Relaxed crystal structures

Bi2O3F (Pn-3m), relaxed in r2SCAN+rVV10:
{"group": "Pn-3m", "origin": 2, "cell": {"a": 5.552}, "sites": [["Bi", "4b", 0, 0, 0], ["O", "6d", 0.25, 0.75, 0.75], ["F", "2a", 0.25, 0.25, 0.25]]}

Bi2OF3 (Pn-3m), relaxed in r2SCAN+rVV10:
{"group": "Pn-3m", "origin": 2, "cell": {"a": 5.753}, "sites": [["Bi", "4b", 0, 0, 0], ["F", "6d", 0.25, 0.75, 0.75], ["O", "2a", 0.25, 0.25, 0.25]]}

NaBi3S4 (C2/m), relaxed in r2SCAN+rVV10:
{"group": "C2/m", "cell": {"a": 12.798, "b": 4.512, "c": 6.772, "beta": 96.08}, "sites": [["Na", "2a", 0, 0, 0], ["Bi", "2d", 0, 0.5, 0.5], ["Bi", "4i", 0.2566, 0, 0.7507], ["S", "4i", 0.1248, 0, 0.3812], ["S", "4i", 0.3693, 0, 0.1322]]}

NaBi3S4 (Pm-3m), relaxed in r2SCAN+rVV10:
{"group": "Pm-3m", "cell": {"a": 5.789}, "sites": [["Na", "1a", 0, 0, 0], ["Bi", "3c", 0, 0.5, 0.5], ["S", "1b", 0.5, 0.5, 0.5], ["S", "3d", 0.5, 0, 0]]}

NaBi3S4 (C2/m), relaxed in optB86b-vdW:
{"group": "C2/m", "cell": {"a": 12.988, "b": 4.481, "c": 6.798, "beta": 95.47}, "sites": [["Na", "2a", 0, 0, 0], ["Bi", "2d", 0, 0.5, 0.5], ["Bi", "4i", 0.2542, 0, 0.7519], ["S", "4i", 0.1256, 0, 0.3831], ["S", "4i", 0.3702, 0, 0.1328]]}

Bi3O4F2 (P42/mnm), relaxed in r2SCAN+rVV10:
{"group": "P4_2/mnm", "cell": {"a": 5.269, "c": 11.001}, "sites": [["Bi", "2a", 0, 0, 0], ["Bi", "4e", 0, 0, 0.3125], ["F", "4f", 0.2967, 0.2967, 0], ["O", "8j", 0.3119, 0.3119, 0.3404]]}

BiNF (R3m), relaxed in r2SCAN+rVV10:
{"group": "R3m", "cell": {"a": 3.896, "c": 20.09}, "sites": [["Bi", "3a", 0, 0, 0], ["Bi", "3a", 0, 0, 0.49], ["N", "3a", 0, 0, 0.1131], ["N", "3a", 0, 0, 0.6322], ["F", "3a", 0, 0, 0.3729], ["F", "3a", 0, 0, 0.8783]]}

BiNF (R3m), no spin, relaxed in r2SCAN+rVV10:
{"group": "R3m", "cell": {"a": 3.892, "c": 20.117}, "sites": [["Bi", "3a", 0, 0, 0], ["Bi", "3a", 0, 0, 0.4896], ["N", "3a", 0, 0, 0.1126], ["N", "3a", 0, 0, 0.6323], ["F", "3a", 0, 0, 0.3725], ["F", "3a", 0, 0, 0.8785]]}

TlBi2Te3 (P-3m1), relaxed in r2SCAN+rVV10:
{"group": "P-3m1", "cell": {"a": 4.711, "c": 10.61}, "sites": [["Tl", "1a", 0, 0, 0], ["Te", "2d", "1/3", "2/3", 0.1857], ["Bi", "2d", "1/3", "2/3", 0.6661], ["Te", "1b", 0, 0, 0.5]]}

Bi2O3F (Amm2), relaxed in r2SCAN+rVV10:
{"group": "Amm2", "cell": {"a": 3.538, "b": 7.343, "c": 7.609}, "sites": [["Bi", "2a", 0, 0, 0], ["Bi", "2b", 0.5, 0, 0.5338], ["F", "2a", 0, 0, 0.3068], ["O", "2a", 0, 0, 0.7132], ["O", "4e", 0.5, 0.1873, 0.0123]]}
